Relaxed structures from a DFT study of the aqueous equilibrium [Ag(H2O)4]⁺ + S2O3²⁻ ⇌ [Ag(S2O3)(H2O)]⁻ + 3 H2O; ligand, in any protonation state: thiosulfate

They can include metastable forms and fragments. Learned potentials proposed many of the starting structures.

A dissolved species (1 Ag, 2 H, 4 O and 2 S atoms, charge -1, singlet), relaxed in B3LYP-D4 in a continuum of water:
9
pbc="F F F"
Ag -0.074 -0.285 1.133
S 0.578 -1.73 -0.612
S 0.463 -0.411 -2.243
O 1.439 0.672 -2.029
O 0.808 -1.243 -3.409
O -0.914 0.107 -2.321
O -0.683 1.052 2.786
H -0.068 1.019 3.538
H -1.55 0.818 3.157

A dissolved species (1 Ag, 2 H, 4 O and 2 S atoms, charge -1, singlet), relaxed in B3LYP-D4 in a continuum of water:
9
pbc="F F F"
Ag -0.652 0.073 0.974
S 0 -1.941 -0.064
S 1.097 -1.159 -1.677
O 2.178 -0.318 -1.133
O 1.618 -2.347 -2.378
O 0.177 -0.378 -2.522
O -1.249 1.966 1.948
H -0.958 2.019 2.874
H -2.213 2.085 1.978

A dissolved species (1 Ag, 2 H, 4 O and 2 S atoms, charge -1, singlet), relaxed in B3LYP-D4 in a continuum of water:
9
pbc="F F F"
Ag 0.202 -0.546 1.18
S -1.672 0.836 0.806
S -1.343 1.318 -1.213
O -2.479 2.184 -1.575
O -0.054 2.025 -1.311
O -1.335 0.065 -1.989
O 1.936 -1.85 1.609
H 2.782 -1.396 1.457
H 1.963 -2.635 1.036

A dissolved species (1 Ag, 2 H, 4 O and 2 S atoms, charge -1, singlet), relaxed in B3LYP-D4 in a continuum of water:
9
pbc="F F F"
Ag -0.631 -0.705 0.904
S -1.685 -0.123 -1.124
S -0.108 0.911 -2.048
O 0.246 2.064 -1.201
O 1.025 -0.019 -2.198
O -0.655 1.329 -3.351
O 0.283 -1.299 2.828
H 1.204 -1.593 2.727
H 0.319 -0.564 3.463

A dissolved species (1 Ag, 2 H, 4 O and 2 S atoms, charge -1, singlet), relaxed in B3LYP-D4 in a continuum of water:
9
pbc="F F F"
Ag 0.329 -0.426 1.043
S -1.491 1.031 0.692
S -1.367 1.244 -1.395
O -2.513 2.102 -1.746
O -0.079 1.885 -1.715
O -1.472 -0.094 -2.001
O 2.029 -1.802 1.369
H 1.792 -2.565 1.924
H 2.771 -1.375 1.829

A dissolved species (1 Ag, 2 H, 4 O and 2 S atoms, charge -1, singlet), relaxed in B3LYP-D4 in a continuum of water:
9
pbc="F F F"
Ag -0.007 -1.014 0.584
S -0.38 1.111 1.533
S -0.196 2.305 -0.185
O 1.182 2.175 -0.689
O -0.486 3.672 0.284
O -1.182 1.839 -1.176
O 0.329 -3.013 -0.297
H 1.132 -3.44 0.045
H -0.392 -3.635 -0.1

A dissolved species with 12 outer waters (1 Ag, 26 H, 16 O and 2 S atoms, charge -1, singlet), relaxed in B3LYP-D4 in a continuum of water:
45
pbc="F F F"
Ag 0.495 -1.07 0.656
S 1.27 -2.397 -1.158
S 0.864 -1.157 -2.798
O 1.997 -0.242 -2.982
O 0.672 -2.058 -3.933
O -0.377 -0.397 -2.486
O -0.23 -0.009 2.45
H 0.508 0.612 2.728
H -0.396 -0.602 3.199
O -2.793 -1.704 -1.959
H -1.972 -1.208 -2.166
H -2.463 -2.594 -1.699
O -1.558 -4.112 -1.261
H -1.753 -4.387 -0.352
H -0.674 -3.689 -1.204
O 1.868 1.519 2.819
H 1.919 1.929 1.9
H 1.933 2.243 3.459
O 1.934 2.439 0.351
H 2.595 1.905 -0.159
H 1.064 2.237 -0.077
O -0.469 1.9 -0.859
H -0.412 1.092 -1.409
H -1.159 1.704 -0.181
O -4.002 -0.534 0.165
H -4.169 -1.237 0.811
H -3.558 -0.988 -0.601
O 3.699 0.932 -1.104
H 3.097 0.543 -1.774
H 3.961 0.159 -0.551
O -2.292 1.342 1.145
H -1.647 0.863 1.709
H -2.915 0.646 0.811
O -1.59 1.403 -4.288
H -1.141 0.77 -3.691
H -1.697 2.201 -3.749
O 4.189 -1.396 0.33
H 3.449 -1.828 -0.136
H 3.839 -1.227 1.24
O -3.578 3.32 2.56
H -3.941 2.901 3.354
H -3.128 2.586 2.074
O 3.238 -0.883 2.868
H 2.789 -0.006 2.891
H 2.534 -1.523 3.058

A dissolved species with 12 outer waters (1 Ag, 30 H, 18 O and 2 S atoms, charge -1, singlet), relaxed in B3LYP-D4 in a continuum of water:
51
pbc="F F F"
Ag 1.296 -2.798 1.683
S 2.677 -2.601 -0.255
S 1.325 -1.443 -1.308
O 1.714 -0.021 -1.177
O 1.369 -1.868 -2.72
O -0.019 -1.667 -0.722
O -0.407 -0.257 3.658
H -0.964 0.221 4.29
H -0.786 -0.085 2.754
O -0.196 -2.928 3.283
H -0.327 -1.992 3.578
H -1.056 -3.18 2.847
O -1.278 -0.004 1.125
H -0.725 -0.628 0.605
H -2.182 -0.383 1.027
O -2.472 -3.595 1.993
H -2.89 -2.856 1.488
H -3.175 -3.941 2.563
O 0.249 0.08 -4.551
H 0.659 -0.578 -3.956
H -0.549 0.378 -4.065
O 4.418 4.469 -1.294
H 4.865 5.289 -1.035
H 3.843 4.241 -0.52
O -3.531 -1.492 0.539
H -4.476 -1.283 0.577
H -3.296 -1.553 -0.424
O 2.323 -0.024 3.448
H 2.666 0.529 4.166
H 1.346 -0.047 3.585
O -1.97 0.895 -2.994
H -2.59 1.573 -3.3
H -1.484 1.294 -2.227
O 2.81 3.789 0.816
H 2.87 2.806 0.911
H 1.88 3.966 0.544
O -2.461 -1.631 -1.966
H -1.574 -1.674 -1.541
H -2.457 -0.739 -2.383
O 3.072 1.071 1.019
H 2.756 0.671 1.862
H 2.576 0.621 0.303
O 0.21 4.265 -0.05
H -0.072 3.36 -0.337
H -0.383 4.489 0.683
O -0.911 -3.286 -3.774
H -1.6 -2.796 -3.283
H -0.083 -2.881 -3.449
O -0.472 1.741 -0.868
H -0.882 1.262 -0.11
H 0.344 1.221 -1.039
